Relaxed structures from a DFT study of Al(CH3CH(CH2)CH3)2F adsorbed on Al/Ni-terminated NiAl(110)

They can include metastable forms and reference structures, such as a clean host or a free molecule. Learned potentials proposed many of the starting structures, and made any amorphous part.

A slab (Al57C8FH18Ni56), relaxed in rev-vdW-DF2 with the first 56 atoms held:
140
Lattice="14.112 0 0 -4.704 11.6418 0 0 0 25" pbc="T T F"
Ni 0 0 6
Ni 7.056 0 6
Al 4.704 0.832 6
Al 11.76 0.832 6
Ni 2.352 1.663 6
Ni 9.408 1.663 6
Al 0 2.495 6
Al 7.056 2.495 6
Ni 4.704 3.326 6
Ni 11.76 3.326 6
Al 2.352 4.158 6
Al 9.408 4.158 6
Ni 0 4.989 6
Ni 7.056 4.989 6
Al -2.352 5.821 6
Al 4.704 5.821 6
Ni 2.352 6.652 6
Ni 9.408 6.652 6
Al 0 7.484 6
Al 7.056 7.484 6
Ni -2.352 8.316 6
Ni 4.704 8.316 6
Al 2.352 9.147 6
Al 9.408 9.147 6
Ni 0 9.979 6
Ni 7.056 9.979 6
Al -2.352 10.81 6
Al 4.704 10.81 6
Ni 3.528 0 8.037
Ni 10.584 0 8.037
Al 1.176 0.832 8.037
Al 8.232 0.832 8.037
Ni 5.88 1.663 8.037
Ni 12.936 1.663 8.037
Al 3.528 2.495 8.037
Al 10.584 2.495 8.037
Ni 1.176 3.326 8.037
Ni 8.232 3.326 8.037
Al -1.176 4.158 8.037
Al 5.88 4.158 8.037
Ni 3.528 4.989 8.037
Ni 10.584 4.989 8.037
Al 1.176 5.821 8.037
Al 8.232 5.821 8.037
Ni -1.176 6.652 8.037
Ni 5.88 6.652 8.037
Al 3.528 7.484 8.037
Al 10.584 7.484 8.037
Ni 1.176 8.316 8.037
Ni 8.232 8.316 8.037
Al -1.176 9.147 8.037
Al 5.88 9.147 8.037
Ni -3.528 9.979 8.037
Ni 3.528 9.979 8.037
Al 1.176 10.81 8.037
Al 8.232 10.81 8.037
Ni 7.053 0.002 10.039
Ni 4.706 3.328 10.038
Ni 11.762 3.317 10.036
Ni 0.003 4.991 10.043
Ni 7.058 4.99 10.044
Ni 2.356 6.659 10.037
Ni 9.406 6.652 10.046
Ni -2.355 8.311 10.036
Ni 4.699 8.313 10.039
Ni 0.004 9.983 10.038
Ni 7.047 9.982 10.043
Ni 0.013 0.022 10.078
Al 4.705 0.839 10.062
Al 11.753 0.826 10.074
Ni 2.335 1.657 10.08
Ni 9.406 1.661 10.052
Al 0.001 2.499 10.077
Al 7.057 2.498 10.072
Al 2.36 4.161 10.064
Al 9.407 4.159 10.071
Al 4.707 5.823 10.069
Al 11.759 5.82 10.07
Al -0.002 7.489 10.073
Al 7.053 7.484 10.073
Al 2.351 9.15 10.07
Al 9.4 9.148 10.057
Al -2.35 10.808 10.07
Al 4.699 10.81 10.076
Ni 3.539 0.005 11.975
Ni 5.877 1.664 11.99
Ni 12.928 1.683 12.02
Ni 8.234 3.329 11.999
Ni 1.188 3.352 11.982
Ni 3.531 5 11.99
Ni 10.579 5.002 11.992
Ni -1.177 6.647 11.995
Ni 5.876 6.647 11.997
Ni 1.175 8.326 11.994
Ni 8.23 8.323 11.994
Ni -3.534 9.963 11.963
Ni 3.518 9.976 11.996
Ni 5.854 11.638 12.016
Al 8.21 0.835 12.188
Al 3.544 2.506 12.187
Al 10.589 2.511 12.181
Al -1.191 4.153 12.185
Al 5.88 4.157 12.201
Al 1.18 5.842 12.171
Al 8.229 5.826 12.2
Al 3.526 7.488 12.206
Al 10.584 7.487 12.203
Al 5.872 9.133 12.183
Al -1.181 9.151 12.196
Al 1.174 10.814 12.202
Al 8.229 10.815 12.155
Al 1.201 0.813 12.382
H 10.626 0.013 14.165
F 0.979 0.895 14.227
H 1.203 3.902 14.38
Al 13.371 1.569 14.513
H 8.101 10.738 15.055
H -1.318 3.988 15.165
H 0.067 5.99 15.155
C 10.868 0.054 15.268
H 10.618 2.234 15.288
C 12.391 0.068 15.393
C 0.842 3.961 15.439
C -0.535 3.284 15.511
H 5.956 9.532 15.464
H 9.138 1.329 15.684
H 1.764 5.932 15.707
H 4.433 10.429 15.705
C 10.234 1.336 15.804
C 0.777 5.447 15.802
C 5.521 10.454 15.885
H 1.981 2.182 16.033
H 2.878 3.711 16.183
C 1.886 3.245 16.298
H 12.666 0.144 16.466
H -0.789 3.079 16.571
H 0.436 5.574 16.843
H 10.455 1.458 16.878
H 5.689 10.431 16.974
H 1.609 3.305 17.363

A slab (Al57C8FH18Ni56), relaxed in rev-vdW-DF2 with the first 56 atoms held:
140
Lattice="14.112 0 0 -4.704 11.6418 0 0 0 25" pbc="T T F"
Ni 0 0 6
Ni 7.056 0 6
Al 4.704 0.832 6
Al 11.76 0.832 6
Ni 2.352 1.663 6
Ni 9.408 1.663 6
Al 0 2.495 6
Al 7.056 2.495 6
Ni 4.704 3.326 6
Ni 11.76 3.326 6
Al 2.352 4.158 6
Al 9.408 4.158 6
Ni 0 4.989 6
Ni 7.056 4.989 6
Al -2.352 5.821 6
Al 4.704 5.821 6
Ni 2.352 6.652 6
Ni 9.408 6.652 6
Al 0 7.484 6
Al 7.056 7.484 6
Ni -2.352 8.316 6
Ni 4.704 8.316 6
Al 2.352 9.147 6
Al 9.408 9.147 6
Ni 0 9.979 6
Ni 7.056 9.979 6
Al -2.352 10.81 6
Al 4.704 10.81 6
Ni 3.528 0 8.037
Ni 10.584 0 8.037
Al 1.176 0.832 8.037
Al 8.232 0.832 8.037
Ni 5.88 1.663 8.037
Ni 12.936 1.663 8.037
Al 3.528 2.495 8.037
Al 10.584 2.495 8.037
Ni 1.176 3.326 8.037
Ni 8.232 3.326 8.037
Al -1.176 4.158 8.037
Al 5.88 4.158 8.037
Ni 3.528 4.989 8.037
Ni 10.584 4.989 8.037
Al 1.176 5.821 8.037
Al 8.232 5.821 8.037
Ni -1.176 6.652 8.037
Ni 5.88 6.652 8.037
Al 3.528 7.484 8.037
Al 10.584 7.484 8.037
Ni 1.176 8.316 8.037
Ni 8.232 8.316 8.037
Al -1.176 9.147 8.037
Al 5.88 9.147 8.037
Ni -3.528 9.979 8.037
Ni 3.528 9.979 8.037
Al 1.176 10.81 8.037
Al 8.232 10.81 8.037
Ni 0.008 0.001 10.037
Ni 2.352 1.658 10.045
Ni 4.699 3.325 10.035
Ni 11.764 3.328 10.037
Ni 0 4.984 10.037
Ni 7.059 4.995 10.038
Ni 9.409 6.654 10.045
Ni -2.355 8.312 10.038
Ni 4.695 8.322 10.036
Ni 0.001 9.97 10.043
Ni 7.058 9.979 10.042
Ni 7.082 0.004 10.078
Al 4.703 0.824 10.057
Al 11.765 0.837 10.064
Ni 9.397 1.651 10.081
Al 0.004 2.494 10.069
Al 7.056 2.498 10.07
Al 2.351 4.155 10.074
Al 9.416 4.159 10.063
Al -2.352 5.82 10.07
Al 4.704 5.818 10.071
Ni 2.348 6.652 10.052
Al -0.002 7.479 10.076
Al 7.055 7.484 10.07
Al 2.345 9.142 10.074
Al 9.41 9.145 10.072
Al -2.35 10.807 10.071
Al 4.709 10.811 10.077
Ni 10.613 0.002 11.982
Ni 5.864 1.663 11.963
Ni 12.947 1.662 11.99
Ni 1.175 3.313 11.998
Ni 8.243 3.337 11.975
Ni 3.53 4.99 11.998
Ni 10.585 4.996 11.993
Ni -1.183 6.643 11.996
Ni 5.887 6.642 11.991
Ni 1.163 8.293 12.016
Ni 8.223 8.316 11.996
Ni -3.524 9.976 11.993
Ni 3.544 9.966 12.02
Ni -1.168 11.638 11.993
Al 1.182 0.824 12.205
Al 3.529 2.494 12.198
Al 10.601 2.509 12.186
Al 5.885 4.15 12.198
Al -1.175 4.154 12.203
Al 1.17 5.797 12.186
Al 8.233 5.821 12.201
Al 3.544 7.483 12.18
Al 10.582 7.486 12.204
Al -1.19 9.143 12.185
Al 5.869 9.135 12.185
Al 1.179 10.807 12.155
Al 8.252 10.807 12.172
Al 8.223 0.862 12.379
F 8.224 0.627 14.224
H 1.2 8.356 14.164
H 6.44 11.456 14.372
Al 3.581 10.423 14.515
H 1.06 10.715 15.051
H 5.66 9.065 15.176
H 8.014 9.683 15.164
H 3.292 7.61 15.285
C 1.318 8.57 15.266
C 1.837 10.001 15.391
C 6.372 11.107 15.434
H -0.792 9.091 15.464
C 5.265 10.045 15.514
H 1.948 6.515 15.681
H -0.45 7.357 15.701
H 8.539 11.303 15.702
C 2.318 7.546 15.802
C 7.746 10.542 15.803
C -0.067 8.374 15.883
H 9.791 1.147 16.009
H 11.534 1.472 16.155
C 10.758 0.7 16.279
H 1.996 10.236 16.465
H 4.987 9.884 16.576
H 7.747 10.189 16.847
H 2.507 7.714 16.875
H -0.032 8.538 16.973
H 10.721 0.431 17.348

A slab (Al57C8FH18Ni56), relaxed in rev-vdW-DF2 with the first 56 atoms held:
140
Lattice="14.112 0 0 -4.704 11.6418 0 0 0 25" pbc="T T F"
Ni 0 0 6
Ni 7.056 0 6
Al 4.704 0.832 6
Al 11.76 0.832 6
Ni 2.352 1.663 6
Ni 9.408 1.663 6
Al 0 2.495 6
Al 7.056 2.495 6
Ni 4.704 3.326 6
Ni 11.76 3.326 6
Al 2.352 4.158 6
Al 9.408 4.158 6
Ni 0 4.989 6
Ni 7.056 4.989 6
Al -2.352 5.821 6
Al 4.704 5.821 6
Ni 2.352 6.652 6
Ni 9.408 6.652 6
Al 0 7.484 6
Al 7.056 7.484 6
Ni -2.352 8.316 6
Ni 4.704 8.316 6
Al 2.352 9.147 6
Al 9.408 9.147 6
Ni 0 9.979 6
Ni 7.056 9.979 6
Al -2.352 10.81 6
Al 4.704 10.81 6
Ni 3.528 0 8.037
Ni 10.584 0 8.037
Al 1.176 0.832 8.037
Al 8.232 0.832 8.037
Ni 5.88 1.663 8.037
Ni 12.936 1.663 8.037
Al 3.528 2.495 8.037
Al 10.584 2.495 8.037
Ni 1.176 3.326 8.037
Ni 8.232 3.326 8.037
Al -1.176 4.158 8.037
Al 5.88 4.158 8.037
Ni 3.528 4.989 8.037
Ni 10.584 4.989 8.037
Al 1.176 5.821 8.037
Al 8.232 5.821 8.037
Ni -1.176 6.652 8.037
Ni 5.88 6.652 8.037
Al 3.528 7.484 8.037
Al 10.584 7.484 8.037
Ni 1.176 8.316 8.037
Ni 8.232 8.316 8.037
Al -1.176 9.147 8.037
Al 5.88 9.147 8.037
Ni -3.528 9.979 8.037
Ni 3.528 9.979 8.037
Al 1.176 10.81 8.037
Al 8.232 10.81 8.037
Ni 0.003 0.002 10.038
Ni 7.05 0.001 10.047
Ni 2.352 1.667 10.046
Ni 4.698 3.325 10.044
Ni 0.004 4.991 10.039
Ni 7.057 4.973 10.049
Ni 2.353 6.652 10.042
Ni 9.414 6.657 10.033
Ni -2.351 8.322 10.044
Ni 4.702 8.317 10.039
Ni -0.004 9.979 10.039
Ni 7.055 9.976 10.037
Al 4.696 0.83 10.07
Al 11.762 0.831 10.072
Ni 9.42 1.676 10.073
Al 0.001 2.5 10.065
Al 7.046 2.484 10.052
Ni 11.745 3.324 10.079
Al 2.352 4.159 10.07
Al 9.405 4.155 10.091
Al -2.339 5.83 10.053
Al 4.704 5.823 10.074
Al 0.002 7.487 10.072
Al 7.059 7.481 10.069
Al 2.347 9.144 10.067
Al 9.407 9.149 10.077
Al -2.352 10.814 10.075
Al 4.701 10.81 10.065
Ni 3.526 0.005 12.001
Ni 5.86 1.666 11.988
Ni 12.942 1.669 11.979
Ni 1.179 3.328 11.992
Ni 8.175 3.29 12.013
Ni 3.524 4.991 11.995
Ni 10.621 5.031 11.959
Ni -1.175 6.662 11.993
Ni 5.889 6.657 11.991
Ni 1.176 8.315 11.996
Ni 8.226 8.31 11.998
Ni -3.529 9.985 11.997
Ni 3.52 9.971 11.983
Ni 5.879 11.64 11.978
Al 1.173 0.834 12.201
Al 8.221 0.82 12.168
Al 3.521 2.498 12.208
Al -1.154 4.17 12.191
Al 5.871 4.163 12.189
Al 1.177 5.824 12.201
Al 8.246 5.807 12.171
Al 3.531 7.481 12.199
Al 10.583 7.497 12.202
Al 5.879 9.147 12.195
Al -1.176 9.152 12.201
Al 1.166 10.806 12.192
Al 8.229 10.814 12.199
Al 10.609 2.511 12.365
F 10.361 2.696 14.201
Al 8.515 2.71 14.482
H 6.251 4.96 14.51
H 5.332 11.603 14.612
H 7.424 0.31 14.751
H 3.725 9.767 15.058
H 8.66 5.164 15.234
C 8.197 0.89 15.29
H 5.715 2.709 15.429
C 9.43 0.003 15.545
C 8.025 4.314 15.55
C 6.551 4.734 15.562
H 6.938 6.848 15.941
C 4.321 10.206 15.876
H 5.204 9.564 16.037
C 5.636 3.613 16.058
H 4.58 3.927 16.054
H 7.719 1.129 16.264
C 6.317 6.031 16.342
H 5.262 6.347 16.288
H 10.667 1.598 16.409
C 10.324 0.58 16.646
H 8.336 4.075 16.589
H 3.707 10.175 16.792
H 6.514 11.597 16.796
H 5.9 3.324 17.089
H 6.579 5.897 17.404
H 9.777 0.619 17.602

A slab (Al57C8FH18Ni56), relaxed in rev-vdW-DF2 with the first 56 atoms held:
140
Lattice="14.112 0 0 -4.704 11.6418 0 0 0 25" pbc="T T F"
Ni 0 0 6
Ni 7.056 0 6
Al 4.704 0.832 6
Al 11.76 0.832 6
Ni 2.352 1.663 6
Ni 9.408 1.663 6
Al 0 2.495 6
Al 7.056 2.495 6
Ni 4.704 3.326 6
Ni 11.76 3.326 6
Al 2.352 4.158 6
Al 9.408 4.158 6
Ni 0 4.989 6
Ni 7.056 4.989 6
Al -2.352 5.821 6
Al 4.704 5.821 6
Ni 2.352 6.652 6
Ni 9.408 6.652 6
Al 0 7.484 6
Al 7.056 7.484 6
Ni -2.352 8.316 6
Ni 4.704 8.316 6
Al 2.352 9.147 6
Al 9.408 9.147 6
Ni 0 9.979 6
Ni 7.056 9.979 6
Al -2.352 10.81 6
Al 4.704 10.81 6
Ni 3.528 0 8.037
Ni 10.584 0 8.037
Al 1.176 0.832 8.037
Al 8.232 0.832 8.037
Ni 5.88 1.663 8.037
Ni 12.936 1.663 8.037
Al 3.528 2.495 8.037
Al 10.584 2.495 8.037
Ni 1.176 3.326 8.037
Ni 8.232 3.326 8.037
Al -1.176 4.158 8.037
Al 5.88 4.158 8.037
Ni 3.528 4.989 8.037
Ni 10.584 4.989 8.037
Al 1.176 5.821 8.037
Al 8.232 5.821 8.037
Ni -1.176 6.652 8.037
Ni 5.88 6.652 8.037
Al 3.528 7.484 8.037
Al 10.584 7.484 8.037
Ni 1.176 8.316 8.037
Ni 8.232 8.316 8.037
Al -1.176 9.147 8.037
Al 5.88 9.147 8.037
Ni -3.528 9.979 8.037
Ni 3.528 9.979 8.037
Al 1.176 10.81 8.037
Al 8.232 10.81 8.037
Ni 0.003 0.003 10.036
Ni 7.053 -0.001 10.039
Ni 2.351 1.668 10.045
Ni 4.7 3.329 10.044
Ni 0 4.997 10.045
Ni 7.051 4.989 10.04
Ni 9.415 6.648 10.033
Ni 2.355 6.655 10.039
Ni 4.702 8.314 10.045
Ni -0.001 9.984 10.037
Ni 7.052 9.975 10.039
Al 4.701 0.834 10.073
Al 11.759 0.829 10.07
Ni 9.419 1.675 10.08
Al 0 2.501 10.06
Al 7.048 2.488 10.059
Ni 11.736 3.323 10.074
Al 2.351 4.161 10.073
Al 9.403 4.157 10.069
Al -2.342 5.828 10.069
Al 4.703 5.822 10.073
Al 0.002 7.489 10.077
Al 7.055 7.484 10.07
Ni -2.348 8.317 10.052
Al 2.351 9.148 10.07
Al 9.408 9.15 10.07
Al -2.352 10.814 10.074
Al 4.697 10.81 10.064
Ni 3.527 0.013 11.998
Ni 5.877 1.67 11.995
Ni 12.944 1.662 11.968
Ni 1.167 3.33 11.995
Ni 8.207 3.319 11.964
Ni 3.53 4.993 11.996
Ni 10.566 5.002 12.004
Ni -1.165 6.673 12.017
Ni 5.886 6.654 11.996
Ni 1.182 8.324 11.996
Ni 8.223 8.323 11.989
Ni -3.531 9.977 11.997
Ni 3.527 9.974 11.993
Ni 5.871 11.634 11.976
Al 1.173 0.833 12.198
Al 8.216 0.82 12.189
Al 3.523 2.502 12.202
Al -1.183 4.159 12.158
Al 5.873 4.161 12.2
Al 1.189 5.824 12.188
Al 8.239 5.827 12.185
Al 3.529 7.483 12.204
Al 10.565 7.484 12.175
Al 5.878 9.148 12.201
Al -1.17 9.171 12.185
Al 1.174 10.815 12.201
Al 8.227 10.817 12.199
Al 10.591 2.463 12.393
F 10.509 2.718 14.233
H -1.275 6.602 14.165
Al 10.427 4.57 14.481
H 7.919 4.291 14.96
H 8.354 6 15.043
H -1.209 4.262 15.136
H 10.738 7.42 15.24
C -1.42 6.42 15.271
C -1.979 5.005 15.426
C 8.686 4.988 15.356
H 0.673 5.854 15.518
H -2.009 8.501 15.609
H 0.368 7.601 15.714
C -2.401 7.483 15.762
C -0.043 6.596 15.909
H 11.937 4.814 16.502
H -2.602 7.356 16.839
C 8.687 4.908 16.894
H 8.24 2.782 16.984
H 9.98 3.135 17.017
H -0.101 6.456 17.001
H 6.528 4.75 17.115
H 7.133 6.422 17.159
H 9.48 5.579 17.279
C 8.996 3.486 17.368
C 7.351 5.39 17.472
H 8.992 3.419 18.467
H 7.352 5.359 18.573
